Relaxed point defects in Bi2Te2O7 (C2/m)

Each is one defect in a periodic cell, named by the atoms that it adds and removes. Nearby atoms may have rearranged, and its site needn't be the most stable one. Unless it was free, the lattice is the bulk crystal's, which may come from another functional.

One O vacancy (Bi12O41Te12, charge +2), loosely relaxed in r2SCAN:
65
Lattice="-0.82 7.8369 5.7953 -0.82 -7.8369 5.7953 12.242 3.9185 -0.0689" pbc="T T T"
O 10.295 2.455 1.146
O 8.137 3.856 1.351
O 5.402 1.416 1.534
O 7.795 -0.018 2.146
Te 10.033 3.912 2.336
O -0.148 0.058 2.473
Te 1.636 3.961 2.467
Te 5.948 -0.023 2.608
Te 1.675 0.014 3.226
Te 9.812 0 3.26
O 3.509 4.176 3.256
Te 5.552 3.996 3.355
O 9.279 1.445 4.345
O 1.229 6.313 4.343
O 11.489 7.823 4.3
O 9.343 -1.458 4.369
O 1.3 -1.407 4.431
O 3.576 -0.009 4.418
O 11.517 0.025 4.368
O 1.35 1.473 4.395
O 7.473 4.007 4.402
O 5.356 5.504 4.52
O 9.412 6.32 4.471
O 9.453 9.362 4.493
O 5.318 -2.563 4.611
O 5.313 2.557 4.557
O 3.384 7.827 4.822
Bi 3.309 5.825 5.539
Bi 3.275 -5.855 5.561
Bi 3.232 -1.742 5.742
Bi 7.491 5.772 5.702
Bi 7.51 9.906 5.733
Bi 7.317 -2.231 5.803
Bi 11.377 -1.75 5.768
Bi 3.294 1.735 5.751
Bi 11.385 1.803 5.773
Bi -0.755 2.13 5.762
Bi 7.323 2.227 5.76
Bi -0.756 5.666 5.772
O 9.445 5.4 6.92
O 9.379 -2.406 7.009
O 11.167 0.024 7.025
O 9.354 2.411 6.976
O -0.963 3.896 7.046
O 1.222 -5.3 7.068
O 1.116 -2.424 7.062
O 3.101 -0.014 7.051
O 5.352 1.445 7.127
O 1.218 2.426 7.096
O 7.309 3.98 7.135
O 1.335 5.304 7.11
O 5.38 -1.465 7.167
O 4.614 6.386 7.299
O -0.978 -0.062 8.149
Te 9.172 3.934 8.097
Te 4.957 -0.002 8.29
Te 0.862 3.877 8.268
Te 0.754 -0.009 9.041
Te 8.787 0.005 9.135
O 6.74 0.047 9.209
O 2.68 3.653 9.179
Te 4.726 3.822 9.218
O 0.344 1.446 10.184
O 6.648 3.825 10.215
O 4.533 2.326 10.399

One Bi vacancy (Bi11O42Te12, charge -3), loosely relaxed in r2SCAN:
65
Lattice="-0.82 7.8369 5.7953 -0.82 -7.8369 5.7953 12.242 3.9185 -0.0689" pbc="T T T"
O 5.866 1.56 1.202
O 10.24 2.493 1.204
O 3.727 -0.041 1.271
O 7.947 3.849 1.268
O 2.052 2.249 1.551
Te 5.858 0.07 2.381
O 7.764 0.197 2.414
Te 9.811 3.843 2.466
O 3.723 4.088 3.033
O 11.656 3.92 3.245
Te 1.442 0.042 3.296
Te 9.72 7.789 3.3
Te 9.812 -0.05 3.365
Te 5.588 3.959 3.353
O 9.254 -1.65 4.162
O 11.536 0.123 4.248
O 3.425 0.069 4.299
O 5.476 -2.377 4.383
O 1.343 -1.47 4.444
O 11.582 7.767 4.396
O 1.255 1.462 4.542
O 5.369 2.492 4.538
O 5.451 5.437 4.538
O 9.402 6.332 4.47
O 1.147 6.461 4.514
O 9.446 9.248 4.479
O 7.634 3.935 4.627
O 9.221 1.199 4.689
Bi 3.318 -1.741 5.613
Bi 7.553 -2.21 5.702
Bi 3.265 1.768 5.706
Bi 11.393 9.547 5.741
Bi 2.978 -6.092 5.824
Bi -0.795 -2.253 5.795
Bi -0.815 2.073 5.815
Bi 3.22 6.094 5.769
Bi 7.224 9.957 5.793
Bi 7.388 2.215 5.897
Bi 7.375 5.719 5.853
O 1.339 -2.742 6.762
O 5.353 -1.382 6.953
O 3.082 -0.027 6.963
O 9.4 5.433 7.029
O 5.171 6.409 7.004
O 5.19 1.54 7.148
O 1.228 2.437 7.073
O 9.32 2.476 7.07
O -0.989 3.845 7.127
O 1.148 5.34 7.085
O 9.271 -2.455 7.229
O -0.964 -3.741 7.321
O 7.256 4.021 7.291
Te 0.788 -3.955 8.142
O -1.002 0.018 8.191
Te 4.98 -0.02 8.201
Te 9.21 3.979 8.23
Te 0.891 3.876 8.265
O 2.857 4.002 8.719
O 6.876 0.065 8.759
Te 0.81 -0.051 9.031
Te 4.834 3.921 9.097
O 0.477 1.499 10.024
O 6.749 3.834 10.224
O 2.625 -0.026 10.255
O 4.49 2.522 10.327

One Te vacancy (Bi12O42Te11, charge -4), loosely relaxed in r2SCAN:
65
Lattice="-0.82 7.8369 5.7953 -0.82 -7.8369 5.7953 12.242 3.9185 -0.0689" pbc="T T T"
O 3.847 -0.007 1.105
O 7.768 3.868 1.075
O 6.124 1.391 1.24
O 10.371 2.522 1.332
Te 5.64 -0.019 2.403
Te 9.919 3.928 2.541
O 3.648 4.214 2.965
O 7.475 -0.093 3.272
Te 9.513 -0.009 3.277
Te 5.595 4.027 3.273
O 11.49 3.995 3.571
O 11.464 -0.03 4.15
O 11.49 7.884 4.125
O 9.36 1.526 4.338
O 5.318 -2.533 4.445
O 7.55 3.988 4.411
O 5.451 5.516 4.437
O 9.445 6.301 4.406
O 1.406 -2.047 4.467
O 9.393 -1.476 4.487
O 3.601 0 4.521
O 1.48 2.153 4.469
O 5.307 2.582 4.467
O 1.289 6.326 4.452
O 9.489 9.382 4.537
Bi -0.488 -2.048 5.409
Bi -0.432 2.065 5.391
Bi 3.231 -6.065 5.603
Bi 3.172 -1.742 5.643
Bi 11.392 -1.696 5.646
Bi 3.281 6.064 5.615
Bi 7.255 -2.227 5.716
Bi 3.224 1.741 5.662
Bi 7.353 2.209 5.736
Bi -0.776 5.641 5.714
Bi 7.472 5.726 5.719
Bi 7.328 9.951 5.7
O 1.356 -5.097 6.833
O -0.912 -3.844 6.925
O -0.851 3.853 6.883
O 1.489 5.07 6.904
O 7.091 3.961 7.026
O 9.389 5.31 7.044
O 9.424 -2.478 7.098
O 3.146 -0.023 7.124
O 9.266 2.444 7.094
O 5.226 6.348 7.087
O 1.095 -2.187 7.217
O 5.59 -1.41 7.244
O 5.514 1.456 7.236
O 1.174 2.195 7.273
Te 0.849 -3.828 8.154
Te 0.875 3.826 8.199
Te 8.963 3.914 8.236
Te 4.917 0.012 8.285
O 10.812 3.861 9.035
Te 0.611 -0.012 9.071
O 2.73 3.627 9.059
Te 4.741 3.811 9.082
Te 8.691 0.032 9.152
O 6.714 0.114 9.432
O 2.532 0.015 10.034
O 6.64 3.829 10.059
O 0.418 1.452 10.287
O 4.601 2.305 10.251

One interstitial O atom (Bi12O43Te12, charge -2), loosely relaxed in r2SCAN:
67
Lattice="-0.82 7.8369 5.7953 -0.82 -7.8369 5.7953 12.242 3.9185 -0.0689" pbc="T T T"
O 10.079 2.473 1.145
O 3.827 -0.036 1.266
O 6.074 1.442 1.345
O 2.101 2.488 1.327
O 7.988 3.981 1.33
Te 9.885 3.941 2.344
O -0.331 -0.049 2.515
Te 5.742 -0.043 2.49
Te 1.671 3.896 2.526
O 7.546 -0.082 3.266
Te 9.672 -0.063 3.281
Te 1.488 0.054 3.349
Te 5.483 3.824 3.395
O 3.418 3.822 3.478
O 11.498 -0.056 4.304
O 7.381 3.726 4.26
O 9.411 6.302 4.33
O 5.258 -2.442 4.365
O 1.189 -1.457 4.438
O 1.173 6.424 4.373
O 9.399 -1.483 4.526
O 3.372 0.058 4.516
O 5.381 5.361 4.483
O 9.195 9.191 4.466
O 1.034 1.392 4.603
O 9.365 1.403 4.592
O 5.276 2.356 4.589
O 11.489 7.91 4.562
Bi 7.62 5.479 5.636
Bi 7.352 -2.097 5.732
Bi 11.392 -1.766 5.672
Bi 7.33 2.023 5.75
Bi 7.306 10.051 5.743
Bi 3.238 -6.143 5.781
Bi 3.179 -1.723 5.782
Bi 3.207 1.797 5.837
Bi 11.133 1.789 5.844
Bi 3.352 6.051 5.758
Bi -0.811 5.757 5.866
O 9.573 4.134 5.98
Bi 11.213 6.1 6.003
O 9.325 -2.425 6.969
O 5.192 -1.516 6.968
O 11.239 -0.08 6.994
O 1.188 5.454 6.966
O 5.286 6.401 7.048
O 5.227 1.484 7.05
O 7.293 3.793 7.069
O 3.118 -0.003 7.162
O 1.098 2.47 7.157
O 1.301 -2.458 7.258
O -0.937 4.123 7.34
O 9.416 1.995 7.372
O 9.213 6.019 7.537
Te 9.273 3.931 7.907
O -0.912 0.138 8.045
O 3.049 3.982 8.145
O 7.087 -0.104 8.16
Te 5.085 -0.045 8.164
Te 0.983 4.027 8.217
Te 0.846 0 9.017
Te 4.854 3.959 9.005
Te 8.955 0.025 9.054
O 0.472 1.438 10.221
O 4.449 2.517 10.164
O 2.72 -0.031 10.253
O 6.713 3.958 10.253

One interstitial O atom (Bi12O43Te12, charge -1, atomic moments summing to 0.8 μB), loosely relaxed in r2SCAN:
67
Lattice="-0.82 7.8369 5.7953 -0.82 -7.8369 5.7953 12.242 3.9185 -0.0689" pbc="T T T"
O 10.065 2.4 1.188
O 3.907 -0.05 1.326
O 6.063 1.451 1.302
O 2.063 2.464 1.327
O 7.987 3.918 1.375
Te 5.756 -0.053 2.42
Te 9.876 3.874 2.386
O -0.331 -0.108 2.509
Te 1.676 3.901 2.512
O 7.691 -0.044 3.047
Te 9.671 -0.186 3.292
Te 1.477 0.04 3.345
O 3.43 3.845 3.425
Te 5.508 3.852 3.369
O 11.502 -0.143 4.269
O 7.388 3.77 4.278
O 5.242 -2.426 4.387
O 1.215 -1.49 4.415
O 1.19 6.388 4.373
O 9.371 6.353 4.352
O 3.378 0.063 4.505
O 9.406 1.392 4.505
O 5.378 5.384 4.465
O 9.362 -1.499 4.617
O 0.999 1.363 4.616
O 5.284 2.388 4.571
O 11.517 7.92 4.557
Bi 11.396 -1.827 5.718
Bi 7.288 2.028 5.734
Bi 7.557 5.508 5.666
Bi 3.34 6.025 5.75
Bi 7.314 10.013 5.75
Bi 3.244 -6.135 5.78
Bi 7.345 -2.144 5.815
Bi 3.205 -1.721 5.775
Bi 11.201 1.723 5.765
Bi 3.227 1.802 5.821
Bi -0.825 5.775 5.872
Bi 11.317 6.159 5.939
O 9.531 4.355 6.082
O 9.31 -2.477 7.025
O 5.19 -1.531 7.027
O 11.214 -0.088 6.958
O 5.243 1.478 7.003
O 1.192 5.498 6.987
O 5.294 6.372 7.008
O 1.122 2.515 7.113
O 7.258 3.764 7.062
O 1.265 -2.476 7.197
O 3.135 0.016 7.164
O 9.421 2.036 7.29
O -0.921 4.141 7.331
O 9.142 6.231 7.711
Te 9.267 3.869 7.914
O -0.95 0.103 8.093
O 3.06 4.008 8.128
O 7.085 -0.058 8.167
Te 5.067 -0.02 8.167
Te 1.002 4.052 8.216
Te 0.828 -0.012 9.036
Te 4.841 3.967 9.039
Te 8.925 0.032 9.052
O 8.415 1.413 10.238
O 4.406 2.524 10.185
O 2.7 -0.032 10.276
O 0.445 1.405 10.255
O 6.695 3.946 10.297

One interstitial Bi atom (Bi13O42Te12, charge +3), loosely relaxed in r2SCAN:
67
Lattice="-0.82 7.8369 5.7953 -0.82 -7.8369 5.7953 12.242 3.9185 -0.0689" pbc="T T T"
O 3.844 -0.004 1.274
O 1.957 2.271 1.313
O 6.012 1.464 1.429
O 10.066 2.286 1.353
O 8.1 3.914 1.452
O -0.206 -0.276 2.388
O 3.849 3.72 2.444
Te 1.719 3.822 2.366
Te 10.004 3.872 2.432
Te 5.798 -0.107 2.48
Te 5.678 3.837 3.082
Te 1.584 -0.196 3.229
O 7.636 0.204 3.211
Te 9.683 -0.035 3.282
O 7.786 3.909 4.226
O 1.244 -1.707 4.326
O 11.533 -0.05 4.339
O 9.592 1.589 4.299
O 9.558 6.266 4.254
O 5.345 5.206 4.404
O 11.499 7.911 4.401
O 9.35 -1.419 4.543
O 3.406 -0.168 4.476
O 1.076 1.146 4.538
O 5.429 2.534 4.476
O 1.02 6.67 4.628
O 9.289 9.245 4.624
O 5.348 -2.393 4.658
Bi 7.614 5.786 5.326
Bi 7.717 2.112 5.437
Bi -0.63 -2.202 5.708
Bi 11.416 -1.855 5.653
Bi 2.963 1.536 5.728
Bi 2.882 6.235 5.707
Bi -0.822 2.237 5.831
Bi 3.183 -5.986 5.912
Bi 7.439 -2.136 5.917
Bi 3.333 -1.851 5.881
Bi 11.239 9.683 5.907
Bi 7.295 9.956 5.933
Bi 5.005 3.919 6.348
O 7.038 3.944 6.726
O 9.436 2.646 6.908
O 9.258 5.473 6.903
O 1.233 -2.533 7.034
O 9.434 -2.545 6.976
O 1.208 2.518 7.024
O 5.382 6.336 7.041
O -0.888 -3.979 7.122
O 2.954 -0.044 7.143
O 5.279 1.533 7.105
O 1.156 5.467 7.091
O 5.208 -1.416 7.176
O -0.974 3.957 7.208
Te 9.025 4.037 8.134
Te 4.94 0.091 8.299
Te 0.976 3.964 8.262
O 2.992 4.027 8.516
O 10.746 4.28 8.905
O 6.809 -0.169 8.977
Te 8.877 0.097 9.122
Te 0.629 0.198 9.147
Te 4.833 3.948 9.385
O 2.412 0.121 10.147
O 0.429 1.742 10.201
O 6.68 3.917 10.398
O 4.416 2.514 10.497

One interstitial Te atom (Bi12O42Te13, charge +4), loosely relaxed in r2SCAN:
67
Lattice="-0.82 7.8369 5.7953 -0.82 -7.8369 5.7953 12.242 3.9185 -0.0689" pbc="T T T"
O 10.158 2.351 0.996
O 3.89 -0.039 1.155
O 6.075 1.422 1.244
O 2.051 2.301 1.376
O 8.03 3.808 1.355
Te 10.025 3.754 2.25
O -0.21 -0.192 2.321
O 3.988 3.7 2.347
Te 5.715 -0.066 2.39
Te 1.857 3.864 2.422
Te 5.717 3.95 3.146
O 7.537 0.049 3.182
Te 1.596 -0.019 3.303
Te 9.575 0.023 3.477
O 5.224 5.463 4.188
O 5.351 -2.461 4.331
O 1.239 -1.534 4.401
O 5.442 2.538 4.428
O 7.662 4.479 4.44
O 11.535 8.006 4.382
O 9.349 -1.546 4.5
O 3.394 0.047 4.496
O 11.479 -0.018 4.464
O 1.065 1.365 4.512
O 1.257 6.381 4.597
O 9.346 6.86 4.702
O 9.153 1.332 4.797
Bi 7.155 6.377 5.308
Bi 6.784 1.233 5.49
Bi 3.35 -1.763 5.735
Bi -0.826 -5.784 5.843
Bi -0.539 -2.227 5.847
Bi 7.387 -2.243 5.788
Bi -0.802 2.373 5.789
Te 9.01 3.801 5.755
Bi 3.244 5.999 5.761
Bi 7.202 9.966 5.763
Bi 3.198 -5.977 5.908
Bi 3.065 1.78 5.856
Bi -0.678 5.864 5.934
O 7.616 2.823 6.59
O 8.618 5.374 6.749
O 1.36 -2.549 6.975
O 9.325 -2.476 7.05
O 5.219 -1.374 7.02
O 5.303 6.339 7.013
O 5.155 1.491 7.086
O 1.157 2.411 7.053
O 1.312 5.414 7.084
O 2.984 0.006 7.151
O -0.775 -3.89 7.319
O -0.823 3.979 7.287
O 10.08 3.135 7.509
O 3.111 3.822 8.137
Te 1.024 3.923 8.225
Te 4.818 0.017 8.252
O 6.837 -0.04 8.838
Te 8.887 0.094 8.995
Te 8.921 3.7 8.951
Te 4.864 3.912 8.967
Te 0.747 0.051 9.295
O 8.667 1.878 9.734
O 2.507 0.05 10.056
O 10.388 3.994 10.066
O 4.508 2.534 10.228
O 6.851 3.873 10.328
O 0.399 1.537 10.406

One interstitial Te atom (Bi12O42Te13, charge +3, atomic moments summing to 0.6 μB), loosely relaxed in r2SCAN:
67
Lattice="-0.82 7.8369 5.7953 -0.82 -7.8369 5.7953 12.242 3.9185 -0.0689" pbc="T T T"
O 10.16 2.389 1.06
O 3.88 -0.033 1.187
O 6.133 1.356 1.211
O 8.028 3.867 1.263
O 2.061 2.264 1.367
Te 10.022 3.879 2.217
O -0.216 -0.055 2.322
O 4.027 3.649 2.314
Te 5.69 -0.065 2.409
Te 1.89 3.826 2.401
Te 5.732 3.95 3.173
Te 1.586 -0.006 3.301
O 7.498 0.019 3.293
Te 9.743 7.756 3.294
Te 9.551 0.051 3.473
O 5.181 5.451 4.169
O 5.305 -2.489 4.275
O 9.381 -1.576 4.401
O 1.225 -1.541 4.362
O 11.458 -0.002 4.429
O 7.748 4.595 4.411
O 11.604 7.962 4.366
O 3.404 0.044 4.508
O 5.457 2.561 4.482
O 1.072 1.335 4.563
O 1.234 6.383 4.63
O 9.156 1.317 4.854
O 9.26 7.465 5.153
Bi 7.219 6.458 5.353
Bi 6.779 1.255 5.568
Bi 7.377 -2.222 5.664
Bi 3.343 -1.786 5.703
Te 9.05 3.783 5.696
Bi 7.302 9.997 5.705
Bi -0.809 -5.786 5.79
Bi 3.232 6.007 5.775
Bi 11.315 6.305 5.764
Bi 3.257 -5.995 5.882
Bi -0.553 -2.232 5.859
Bi 2.98 1.736 5.912
Bi -0.734 5.824 5.873
O 7.617 2.916 6.579
O 8.807 5.372 6.703
O 9.344 -2.494 6.827
O 1.376 -2.586 6.951
O 5.193 -1.419 7.011
O 1.057 2.366 7.088
O 1.272 5.378 7.056
O 5.256 6.292 7.103
O 2.934 -0.051 7.154
O 5.18 1.423 7.19
O -0.758 -3.915 7.304
O -0.874 3.988 7.307
O 10.123 3.079 7.418
O 3.053 3.731 8.126
Te 0.977 3.917 8.232
Te 4.773 -0.085 8.299
Te 9.005 3.679 8.882
Te 4.832 3.872 8.929
O 6.737 -0.288 9.034
Te 0.682 0.056 9.31
O 8.782 1.979 9.755
O 10.546 4.055 9.896
O 2.46 0.029 10.097
O 4.51 2.509 10.213
O 6.82 3.899 10.212
O 0.442 1.604 10.366

O in place of one Bi atom (Bi11O43Te12, charge -3), loosely relaxed in r2SCAN:
66
Lattice="-0.82 7.8369 5.7953 -0.82 -7.8369 5.7953 12.242 3.9185 -0.0689" pbc="T T T"
O 5.985 1.379 1.009
O 10.286 2.506 1.109
O 3.845 -0.117 1.176
O 7.954 3.761 1.213
O 10.01 5.375 1.512
O 2.813 2.293 1.899
O 7.766 -0.054 2.305
Te 5.838 -0.03 2.283
Te 1.854 3.818 2.396
Te 9.796 3.763 2.44
O 3.689 4.605 3.098
O 11.653 3.832 3.219
Te 9.785 -0.095 3.329
Te 1.444 0.018 3.263
Te 9.685 7.779 3.296
Te 5.575 4.133 3.35
O 11.506 0.147 4.205
O 9.242 -1.616 4.268
O 3.406 0.02 4.261
O 11.551 7.74 4.315
O 5.442 -2.391 4.41
O 1.358 -1.528 4.373
O 9.176 1.304 4.478
O 1.227 1.414 4.527
O 7.523 4.025 4.529
O 5.523 5.656 4.478
O 1.167 6.429 4.511
O 5.213 2.718 4.552
O 9.358 6.415 4.582
Bi 3.287 -1.778 5.587
Bi 11.432 1.694 5.644
Bi 3.244 6.007 5.638
Bi 3.144 -6.145 5.716
Bi 7.522 -2.227 5.729
Bi 3.212 1.716 5.707
Bi 11.363 5.989 5.715
Bi 7.302 9.911 5.665
Bi 7.326 2.257 5.771
Bi -0.803 5.616 5.758
Bi 7.332 5.788 5.927
O 1.235 -2.832 6.696
O 3.03 -0.074 6.917
O 9.27 2.453 6.957
O 9.386 5.39 7.042
O 11.231 7.747 6.989
O 5.386 -1.421 7.057
O 10.832 0.238 7.133
O 5.212 1.467 7.052
O 1.233 2.394 7.096
O 1.199 5.272 7.06
O 5.119 6.189 7.074
O -0.5 -4.835 7.172
O 7.208 3.976 7.214
O -1.066 -0.104 8.223
Te 4.964 -0.007 8.227
Te 9.171 3.899 8.192
Te 0.869 3.843 8.268
O 2.759 3.964 8.938
Te 0.787 -0.089 8.996
O 6.774 0.143 8.975
Te 4.795 3.929 9.089
O 0.471 1.459 9.989
O 2.626 -0.088 10.149
O 8.708 1.513 10.147
O 6.708 3.853 10.152
O 4.53 2.462 10.265

O in place of one Bi atom (Bi11O43Te12, charge -2, atomic moments summing to 0.8 μB), loosely relaxed in r2SCAN:
66
Lattice="-0.82 7.8369 5.7953 -0.82 -7.8369 5.7953 12.242 3.9185 -0.0689" pbc="T T T"
O 5.984 1.454 1.034
O 3.896 -0.088 1.202
O 10.244 2.468 1.168
O 7.955 3.784 1.253
O 10.042 5.347 1.493
O 2.807 2.332 1.861
O 7.802 0.005 2.229
Te 5.869 0.018 2.286
Te 1.947 3.846 2.495
Te 9.753 3.768 2.456
O 3.617 4.635 3.152
Te 9.802 -0.06 3.296
Te 1.413 -0.034 3.308
O 11.645 3.757 3.288
Te 5.632 4.123 3.382
O 11.536 0.207 4.175
O 9.247 -1.569 4.255
O 3.422 -0.029 4.287
O 11.57 7.793 4.315
O 9.194 1.361 4.42
O 5.443 -2.372 4.455
O 1.324 -1.532 4.486
O 1.243 1.414 4.511
O 5.196 2.681 4.512
O 7.45 4.01 4.455
O 5.479 5.627 4.52
O 1.19 6.349 4.486
O 9.375 6.408 4.55
Bi -0.74 -2.133 5.63
Bi 3.387 -1.779 5.605
Bi 3.154 -6.137 5.7
Bi 7.572 -2.2 5.731
Bi 3.219 1.71 5.698
Bi 3.255 6.006 5.688
Bi 11.374 6.031 5.69
Bi 7.288 9.926 5.701
Bi 7.333 2.231 5.758
Bi -0.807 5.637 5.77
Bi 7.315 5.792 5.948
O 1.121 -2.814 6.794
O 10.683 -0.094 6.752
O 5.37 -1.409 7.028
O 3.087 -0.061 6.955
O 5.242 1.487 7.036
O 9.261 2.409 6.959
O 9.41 5.352 7.005
O 1.282 2.44 7.078
O -0.991 3.847 7.057
O 1.175 5.335 7.114
O 5.164 6.23 7.077
O -0.672 -4.921 7.185
O 7.2 3.963 7.154
O -1.075 -0.191 8.245
Te 4.957 0.013 8.197
Te 9.187 3.878 8.173
Te 0.882 3.858 8.272
O 6.819 0.099 8.897
Te 0.789 -0.116 9.018
O 2.767 4.028 8.951
Te 8.834 -0.027 9.1
Te 4.799 3.959 9.109
O 0.437 1.398 10.042
O 2.622 -0.107 10.17
O 8.662 1.505 10.201
O 4.527 2.468 10.247
O 6.7 3.881 10.18

O in place of one Te atom (Bi12O43Te11, charge -2), loosely relaxed in r2SCAN:
66
Lattice="-0.82 7.8369 5.7953 -0.82 -7.8369 5.7953 12.242 3.9185 -0.0689" pbc="T T T"
O 6.158 1.3 1.027
O 7.701 3.818 0.974
O 3.917 0.024 1.252
O 10.256 2.465 1.465
O 10.116 5.301 1.495
Te 5.779 -0.048 2.315
O 3.869 4.029 2.407
O 7.826 -0.305 2.479
Te 9.622 3.838 2.632
Te 9.672 -0.011 3.226
Te 5.632 4.023 3.254
O 1.365 -0.053 3.853
O 10.956 3.895 3.979
O 5.419 -2.506 4.435
O 9.481 -1.523 4.359
O 11.568 0.112 4.436
O 9.16 1.352 4.423
O 5.246 2.591 4.427
O -0.601 3.839 4.449
O 5.256 5.489 4.387
O 1.162 6.458 4.399
O 1.316 1.137 4.64
O 7.477 4.02 4.619
O 9.35 6.522 4.609
O 1.311 -1.18 4.744
O 4.046 -0.015 4.655
Bi 11.423 1.976 5.635
Bi 11.36 5.895 5.635
Bi 7.39 9.956 5.599
Bi 3.348 -6.032 5.67
Bi 7.351 -2.271 5.685
Bi 3.392 -1.7 5.719
Bi 3.306 1.641 5.705
Bi 3.205 6.114 5.667
Bi -0.785 -5.576 5.793
Bi 7.254 2.222 5.821
Bi -0.736 5.568 5.844
Bi 7.295 5.758 5.908
O 1.255 -5.217 6.793
O 1.365 5.096 6.921
O 9.237 2.424 6.996
O 9.296 5.406 6.99
O 1.122 -2.304 7.063
O 5.485 -1.392 7.102
O -0.955 3.818 7.127
O 5.084 6.193 7.083
O -0.925 -3.901 7.214
O 3.167 -0.048 7.178
O 5.253 1.563 7.167
O 1.188 2.25 7.241
O 7.178 3.972 7.24
Te 0.944 -3.869 8.093
O -1.091 -0.03 8.123
Te 0.88 3.806 8.242
Te 9.113 3.917 8.17
Te 4.998 0.03 8.263
O 6.924 0.291 8.922
Te 0.732 0.045 8.97
O 2.759 3.757 9.045
Te 4.781 3.855 9.042
Te 8.901 0.027 9.111
O 6.746 3.851 10.011
O 0.315 1.49 10.13
O 2.592 0.07 10.176
O 8.832 1.602 10.184
O 4.627 2.34 10.201

O in place of one Te atom (Bi12O43Te11, charge -4), loosely relaxed in r2SCAN:
66
Lattice="-0.82 7.8369 5.7953 -0.82 -7.8369 5.7953 12.242 3.9185 -0.0689" pbc="T T T"
O 3.79 -0.024 1.165
O 7.729 3.965 1.17
O 6.019 1.482 1.404
O 10.248 2.55 1.385
Te 5.623 -0.016 2.483
Te 9.922 3.999 2.586
O 3.616 4.22 2.989
O 1.472 -2.022 3.055
O 7.439 -0.041 3.339
Te 9.51 0.003 3.261
Te 5.619 4.026 3.29
O 11.507 3.959 3.584
O 11.428 -0.015 4.104
O 11.494 7.956 4.17
O 1.489 2.273 4.332
O 9.386 -1.485 4.446
O 9.356 1.515 4.377
O 7.522 3.986 4.384
O 5.442 5.518 4.447
O 1.32 6.323 4.426
O 9.469 6.305 4.379
O 5.36 -2.49 4.476
O 1.408 -2.23 4.5
O 5.313 2.584 4.473
O 3.389 0.055 4.618
O 9.458 9.367 4.646
Bi -0.387 2.083 5.343
Bi -0.67 -2.092 5.455
Bi 3.194 -6.08 5.724
Bi 7.271 -2.183 5.74
Bi 11.351 -1.702 5.662
Bi 3.098 1.86 5.724
Bi 7.313 2.222 5.738
Bi 7.472 5.757 5.695
Bi 3.278 6.058 5.657
Bi 3.288 -1.645 5.809
Bi -0.711 5.632 5.784
Bi 7.357 10.055 5.804
O 1.412 4.868 6.604
O 11.251 0.098 6.808
O 1.301 -5.153 6.927
O 9.371 2.546 6.941
O -0.892 3.853 6.981
O 7.132 3.984 7.005
O 9.508 -2.451 7.115
O 1.161 -2.232 7.055
O 1.179 2.109 7.067
O 9.386 5.401 7.087
O 5.281 6.446 7.075
O 5.47 -1.312 7.197
O 3.16 0.053 7.245
O 5.53 1.552 7.34
Te 0.863 3.836 8.132
Te 0.889 -3.79 8.176
Te 9.024 3.925 8.188
Te 4.911 0.092 8.348
O 2.929 3.774 8.634
O 10.866 3.881 8.967
Te 0.662 0.012 9.089
Te 4.816 3.868 9.07
Te 8.693 0.081 9.193
O 6.727 0.061 9.438
O 2.553 0.03 10.106
O 6.782 3.895 10.211
O 4.584 2.434 10.299
O 0.421 1.415 10.355

O in place of one Te atom (Bi12O43Te11, charge -3, atomic moments summing to 0.8 μB), loosely relaxed in r2SCAN:
66
Lattice="-0.82 7.8369 5.7953 -0.82 -7.8369 5.7953 12.242 3.9185 -0.0689" pbc="T T T"
O 3.889 -0.012 1.15
O 10.466 2.775 1.24
O 7.776 3.988 1.157
O 6.076 1.497 1.316
Te 5.707 -0.032 2.353
Te 9.992 4.135 2.48
O 3.681 4.185 2.826
O 7.656 -0.13 2.998
O 11.687 4.645 3.139
O 1.431 -1.537 3.32
Te 9.629 -0.037 3.262
Te 5.663 3.994 3.258
Te 9.56 7.823 3.357
O 11.543 7.815 4.204
O 9.462 6.22 4.348
O 9.479 -1.577 4.351
O 11.554 -0.005 4.38
O 1.613 2.089 4.448
O 7.523 3.932 4.37
O 5.445 5.506 4.366
O 1.325 6.317 4.405
O 5.282 -2.532 4.469
O 9.33 1.37 4.49
O 5.264 2.611 4.494
O 1.21 -1.453 4.623
O 9.477 9.246 4.635
O 3.849 0.116 4.681
Bi -0.358 1.925 5.176
Bi 3.195 -6.042 5.645
Bi 3.29 6.073 5.619
Bi 7.27 -2.17 5.665
Bi -0.758 5.614 5.747
Bi 7.459 5.707 5.694
Bi 11.387 -1.738 5.756
Bi 3.361 -1.595 5.762
Bi 11.297 1.735 5.757
Bi 3.258 1.836 5.785
Bi 7.222 2.19 5.765
Bi 7.324 10.062 5.807
O 1.502 4.934 6.769
O 1.244 -5.161 6.879
O 5.285 6.417 6.934
O 9.196 -2.282 7.006
O 11.117 0.007 7.03
O 9.253 2.436 7.035
O -0.919 3.922 7.046
O 7.068 3.948 7.003
O 1.037 -2.325 7.092
O 5.403 -1.375 7.137
O 9.348 5.321 7.057
O 3.11 0.029 7.225
O 5.49 1.499 7.326
O 1.112 2.162 7.261
Te 0.788 3.806 8.12
Te 0.935 -3.857 8.222
Te 8.978 3.904 8.229
Te 4.931 0.02 8.354
O 10.834 3.795 8.92
Te 0.644 0.004 9.061
O 2.736 3.568 9.106
Te 4.664 3.793 9.123
O 6.749 -0.021 9.318
O 2.531 0.064 10.073
O 6.673 3.867 10.141
O 0.366 1.42 10.309
O 4.623 2.318 10.343
